Relaxed surfaces of Y2ScAlO6 (P42)

Miller indices refer to the conventional cell with roughly a = 7.6 Å, c = 7.7 Å. A slab's termination, or an adsorbate's site, needn't be the most stable one. Unless it was free, the lattice is the bulk crystal's, which may come from another functional.

A (110) slab (8 Al, 48 O, 8 Sc and 16 Y atoms), relaxed in r2SCAN with the first 32 atoms held:
80
Lattice="7.6599 0 0 0 10.8451 0 0 0 25.7949" pbc="T T F"
O 1.847 4.901 11.441
Al 0.039 0.037 11.466
O 1.847 0.521 11.499
Y 2.417 2.711 11.47
Y 5.811 2.711 11.47
Al 0.039 5.386 11.474
Sc 3.88 5.494 11.476
O 5.847 5.931 11.45
Y 1.981 8.134 11.47
Y 6.247 8.134 11.47
O 5.847 10.336 11.49
Sc 3.88 10.774 11.465
O 0.434 9.287 12.518
O 4.264 1.664 12.623
O 7.168 3.964 12.593
O 3.338 7.01 12.722
O 7.355 0.961 13.091
O 0.278 6.426 13.073
O 4.108 4.314 13.177
O 3.526 9.755 13.22
O 2.017 2.691 13.673
O 5.677 8.163 13.66
Sc 0.05 2.717 14.11
Al 3.869 8.13 14.145
Y 1.708 0 14.181
Y 5.538 0 14.181
Al 3.869 2.715 14.218
Y 2.197 5.423 14.181
Y 6.027 5.423 14.181
Sc 0.05 8.128 14.253
O 5.677 2.682 14.702
O 2.017 8.154 14.69
O 0.306 0.704 7.893
O 0.052 6.061 7.879
O 3.893 4.521 7.958
O 4.19 9.881 7.988
O 5.659 2.416 8.318
O 2.081 8.329 8.314
Sc 0.148 7.894 8.624
Sc 0.021 2.501 8.724
Y 5.878 0.142 8.807
Al 3.964 2.908 8.801
Y 2.101 10.613 8.792
Y 1.917 5.255 8.882
Y 5.701 5.489 8.867
Al 3.881 8.294 8.859
O 2.055 2.932 9.006
O 5.699 7.843 9.008
O 3.525 6.595 9.734
O 3.907 1.193 9.753
O 7.313 4.279 9.915
O 0.207 9.67 9.911
O 7.237 1.469 10.398
O 4.228 3.758 10.418
O 0.414 6.947 10.441
O 3.493 9.182 10.383
O 3.578 1.102 15.117
O 0.302 4.468 15.141
O 4.136 6.534 15.132
O 7.426 9.915 15.16
O 3.294 3.938 15.645
O 4.374 9.353 15.691
O 0.38 1.546 15.935
O 7.224 6.929 15.893
Al 0.04 5.247 16.745
O 5.813 4.985 16.812
Al 0.069 10.654 16.782
Sc 3.894 0.249 16.896
Y 1.964 2.77 16.888
Sc 3.885 5.629 16.876
Y 5.793 8.271 16.929
O 1.937 10.539 16.865
Y 6.006 2.673 16.956
O 1.768 5.873 16.953
Y 1.927 8.149 16.976
O 5.984 0.321 17.066
O 3.899 2.079 17.736
O 0.005 9.077 17.736
O 0.209 3.715 17.755
O 3.942 7.448 17.798

A (101) slab (8 Al, 48 O, 8 Sc and 16 Y atoms), relaxed in r2SCAN with the first 32 atoms held:
80
Lattice="7.6686 0 0 0 10.8389 0 0 0 25.7901" pbc="T T F"
O 7.578 6.878 10.972
O 3.926 0.829 11.337
Y 0 9.327 11.37
Sc 1.971 1.347 11.586
Al 5.723 1.355 11.561
O 7.594 1.906 11.569
Y 0 4.1 11.563
Sc 1.871 6.761 11.591
Al 5.775 6.771 11.565
Y 3.834 9.52 11.563
Y 3.834 4.253 11.716
O 3.908 6.66 12.013
O 5.989 5.124 12.46
O 1.68 4.995 12.588
O 6.218 10.676 12.592
O 1.451 10.547 12.721
O 5.404 2.374 13.099
O 6.141 7.823 13.069
O 2.263 2.505 13.208
O 1.543 7.945 13.189
O 3.743 9.291 13.711
Y 0 1.194 14.08
O 3.76 4.546 14.124
Al 1.894 4.098 14.234
Sc 5.798 4.125 14.224
Al 1.946 9.514 14.238
Sc 5.697 9.539 14.23
O 0.091 3.505 14.341
Y 3.834 6.96 14.426
Y 3.834 1.696 14.582
Y 0 7.115 14.582
O 0.074 9.521 14.789
O 5.692 2.123 7.994
O 5.793 7.495 7.962
O 2.064 7.819 8.005
O 1.933 2.338 8.075
O 3.682 4.45 8.205
Y 3.826 6.607 8.642
Y 0.166 6.895 8.747
Sc 5.583 3.946 8.84
Sc 5.722 9.327 8.85
O 3.735 9.952 8.751
Al 2.043 3.93 8.949
Y 3.774 1.371 8.984
Y 7.659 1.62 8.956
O 0.104 9.101 9.044
Al 1.982 9.354 9.001
O 0.057 4.002 9.158
O 1.603 0.202 9.833
O 2.032 5.632 9.791
O 6.16 0.228 10.014
O 5.309 5.635 10.065
O 5.293 2.901 10.524
O 2.397 3.053 10.5
O 5.467 8.419 10.619
O 2.166 8.543 10.612
O 2.313 0.184 15.332
O 1.457 5.567 15.346
O 6.127 5.744 15.323
O 5.426 0.324 15.364
O 2.332 8.266 15.773
O 2.301 2.983 15.859
O 5.452 2.91 15.993
O 5.357 8.236 15.955
Y 0.004 3.994 16.693
O 7.557 1.589 16.826
Al 5.725 1.231 16.912
O 3.92 6.285 16.889
Al 5.772 6.516 16.895
Y 3.83 9.774 16.873
Sc 1.925 1.25 17.056
Sc 1.899 6.514 17.061
O 7.536 7.25 17.105
Y 7.594 9.478 17.073
Y 3.91 4.048 17.218
O 3.93 1.424 17.404
O 5.976 4.957 17.81
O 5.828 10.464 17.81
O 1.795 4.726 17.91
O 1.836 10.239 17.867

A (211) slab (16 Al, 96 O, 16 Sc and 32 Y atoms), relaxed in r2SCAN with the first 59 atoms held:
160
Lattice="10.8389 0 0 0.0123 13.2774 0 0 0 27.8438" pbc="T T F"
O 6.827 9.462 11.679
O 7.981 12.136 11.655
O 2.43 12.377 11.765
O 5.128 11.792 11.993
O 5.224 5.065 12.109
O 7.714 5.907 12.227
O 2.427 5.932 12.491
O 10.519 12.193 12.612
O 10.664 5.496 12.685
O 9.597 8.25 12.739
O 8.961 1.208 12.801
Y 1.207 7.872 12.895
Sc 1.43 11.047 12.94
Y 6.813 1.076 13.006
Al 1.394 4.407 12.963
Al 6.817 4.441 13.003
Y 6.819 7.714 13.006
Sc 6.844 11.101 13.026
Y 1.546 0.951 13.095
O 4.625 7.753 13.07
O 3.954 0.666 13.205
O 2.931 3.39 13.292
O 3.027 9.89 13.358
O 0.243 2.965 13.5
O 5.773 2.911 13.614
O 8.321 3.792 13.91
O 8.466 10.322 13.934
O 0.254 9.881 14.265
O 5.563 10.007 14.251
O 6.596 12.652 14.321
Sc 9.479 2.134 14.54
O 6.224 5.394 14.537
Y 3.913 5.66 14.46
O 1.852 12.306 14.546
Sc 4.054 2.187 14.625
Al 4.074 8.841 14.593
Al 9.49 8.807 14.553
Y 9.834 5.25 14.75
Y 9.84 11.889 14.75
Y 4.265 12.016 14.66
O 1.402 5.038 14.809
O 2.556 7.712 14.785
O 7.843 7.953 14.895
O 10.542 7.367 15.124
O 10.637 0.64 15.239
O 2.289 1.483 15.357
O 7.84 1.508 15.621
O 5.093 7.769 15.742
O 5.238 1.072 15.815
O 4.172 3.826 15.869
O 3.548 10.061 15.931
Y 6.62 3.448 16.025
Al 1.392 0.016 16.133
Y 1.394 3.29 16.137
Sc 6.844 6.623 16.07
Y 1.4 9.929 16.137
Al 6.819 13.261 16.093
O 10.039 3.329 16.2
Sc 1.419 6.677 16.156
O 4.506 9.114 7.166
O 9.384 12.466 7.281
O 5.209 5.538 8.045
O 10.289 5.742 7.968
Sc 4.369 10.626 8.24
Y 4.051 7.392 8.295
O 6.105 0.781 8.43
O 2.802 3.214 8.388
Sc 9.662 10.961 8.401
Y 10.075 0.731 8.499
O 7.803 3.823 8.536
Y 9.831 7.779 8.547
O 1.498 0.499 8.629
Al 9.479 4.311 8.603
O 1.881 7.452 8.56
O 0.313 9.656 8.563
Y 4 1.266 8.693
O 10.555 2.934 8.719
Al 4.104 4.358 8.706
O 5.931 10.338 9.371
O 5.156 3.237 9.549
O 8.505 9.729 9.469
O 2.918 10.046 9.465
O 4.065 12.499 9.504
Sc 6.985 2.241 9.556
Y 1.156 5.606 9.613
O 7.955 7.3 9.725
Sc 1.421 2.32 9.814
O 3.346 5.494 9.815
Al 1.529 8.805 9.795
Y 1.674 11.915 9.823
O 10.203 12.134 9.927
Y 6.842 5.326 9.953
Al 6.915 8.876 9.951
Y 6.502 12.475 9.972
O 8.457 0.926 10.075
O 5.364 7.77 10.173
O 9.453 4.935 10.276
O 0.081 7.469 10.379
O 3.084 1.48 10.773
O 5.635 0.972 11.109
O 0.11 1.238 11.087
O 1.175 3.846 11.107
O 2.652 8.12 11.097
O 0.819 9.953 11.255
Al 9.522 0.038 11.441
O 7.245 3.398 11.364
Sc 3.952 6.567 11.449
Sc 9.455 6.551 11.528
Y 4.302 9.657 11.528
Al 4.05 13.217 11.516
Y 9.46 10.255 11.631
Y 4.46 3.025 11.712
Y 9.703 3.193 11.685
Y 6.964 9.914 16.133
O 9.397 9.653 16.291
O 8.431 5.391 16.402
O 8.287 12.136 16.372
O 5.627 11.796 16.454
O 0.353 11.81 16.714
O 2.882 12.648 17.049
O 3.035 5.902 17.058
O 1.043 8.213 17.345
O 5.782 5.408 17.388
O 0.177 5.49 17.434
O 0.823 1.099 17.535
Y 9.388 1.229 17.517
O 7.549 7.975 17.577
Al 9.422 4.329 17.842
Al 4.104 4.387 17.78
Sc 4.176 10.977 17.77
O 6.919 0.613 17.936
O 7.942 3.195 17.893
Sc 9.448 10.978 17.927
Y 9.711 7.316 17.957
O 5.444 9.46 18.017
Y 4.174 0.775 18.11
Y 4.393 7.458 18.077
O 2.427 3.511 18.154
O 5.123 2.906 18.326
O 2.382 10.343 18.502
O 10.338 3.039 18.861
Al 6.838 8.89 18.917
Y 1.206 12.199 18.852
O 9.62 12.79 18.891
O 8.713 5.568 19.021
Al 1.304 8.873 19.05
O 7.787 10.349 19.031
Sc 1.279 2.213 19.125
O 10.832 10.153 19.08
O 4.934 12.318 19.125
Sc 6.79 2.194 19.151
Y 1.82 5.907 19.191
O 4.137 5.388 19.336
Y 6.605 5.58 19.406
O 2.76 7.834 19.37
O 2.387 0.666 19.626
O 0.266 7.423 19.63
Y 7.052 12.461 19.593
O 6.154 7.566 19.813
O 7.015 1.014 20.614

A (201) slab (12 Al, 72 O, 12 Sc and 24 Y atoms), relaxed in r2SCAN with the first 50 atoms held:
120
Lattice="7.6686 0 0 0 17.132 0 0 0 26.2829" pbc="T T F"
O 6.141 4.063 11.135
O 1.543 4.216 11.209
O 3.743 5.658 11.279
O 5.989 1.31 11.41
O 1.68 1.228 11.573
O 7.594 15.107 11.583
Al 1.946 6.036 11.708
Sc 5.697 6.057 11.692
O 3.926 14.012 11.703
Al 5.723 14.582 11.749
O 2.278 10.696 11.839
Sc 1.971 14.582 11.775
O 5.39 10.629 11.972
O 0.074 6.218 12.229
O 2.265 7.817 12.19
O 5.406 7.963 12.28
Y 0 11.802 12.476
Y 3.834 12.046 12.598
Y 3.834 3.673 12.695
Y 0 3.87 12.793
O 7.578 9.353 12.872
O 5.404 16.035 12.886
O 2.263 16.194 12.949
O 3.76 1.288 13.172
O 6.218 13.468 13.208
Al 1.894 0.898 13.417
Sc 5.798 0.92 13.4
O 1.451 13.386 13.371
O 2.34 5.415 13.484
Sc 1.871 9.437 13.497
Al 5.775 9.438 13.469
O 5.328 5.349 13.616
O 0.091 0.369 13.707
O 1.528 2.658 13.942
O 3.908 9.475 13.929
O 6.125 2.809 14.02
Y 0 15.226 14.19
Y 0 6.905 14.312
Y 3.834 7.098 14.409
Y 3.834 15.86 14.507
O 6.141 10.912 14.563
O 1.543 11.066 14.638
O 3.743 12.508 14.708
O 5.989 8.159 14.838
O 7.594 4.825 15.011
O 1.68 8.078 15.002
O 3.926 3.729 15.132
Al 1.946 12.886 15.137
Sc 5.697 12.907 15.121
Al 5.723 4.299 15.178
O 3.73 16.602 7.49
Y 3.818 1.818 7.805
O 5.725 14.157 8.098
O 2.036 14.382 8.078
Sc 5.599 16.142 8.246
O 2.486 3.637 8.321
Al 2.136 16.175 8.404
O 5.39 3.56 8.464
O 0.136 16.223 8.593
O 2.267 0.85 8.983
O 5.335 0.967 9.027
Y 3.987 4.953 9.225
Y 0.05 14.035 9.193
Y 3.798 13.786 9.32
Y 7.591 4.871 9.421
O 2.077 9.369 9.596
O 7.586 2.487 9.651
O 5.961 6.25 9.655
O 5.761 9.162 9.669
O 3.765 11.549 9.763
O 1.342 6.49 9.934
Al 5.792 2.531 10.003
Sc 1.855 2.581 10.007
Sc 5.809 11.101 9.99
Al 1.956 11.108 10.122
O 2.47 15.745 10.169
O 5.305 15.696 10.217
O 0.13 10.859 10.326
Y 0.195 8.481 10.45
O 1.629 12.932 10.478
Y 0.018 0.139 10.559
O 3.927 2.726 10.562
O 6.194 13.042 10.67
Y 3.878 8.868 10.781
Y 3.856 0.267 10.911
Sc 2.051 4.33 15.246
O 2.297 0.466 15.417
O 5.487 0.418 15.554
O 5.505 14.844 15.638
Y 0.026 1.747 15.653
O 2.301 14.662 15.693
O 0.106 13.042 15.773
Y 3.827 10.335 15.946
Y 3.954 1.841 16.098
Y 0.026 10.645 16.169
O 5.653 5.768 16.382
O 3.732 8.025 16.54
O 6.167 3.134 16.637
O 2.01 5.886 16.553
O 7.574 16.392 16.664
O 1.401 3.093 16.781
Al 1.872 7.709 16.756
Sc 5.765 7.724 16.82
Al 5.752 16.172 16.849
O 2.364 12.182 16.995
Sc 1.898 16.212 16.977
O 5.366 12.423 17.118
Y 7.632 4.956 17.204
O 0.079 7.355 17.237
O 3.927 16.395 17.229
O 5.781 9.787 17.291
O 1.812 9.543 17.386
Y 3.849 14.052 17.652
Y 7.566 13.796 17.856
O 5.833 14.983 18.272
Al 5.65 11.187 18.352
O 1.821 14.718 18.386
Sc 2.108 11.07 18.562
O 7.473 11.596 18.577
O 4.039 11.221 19.112
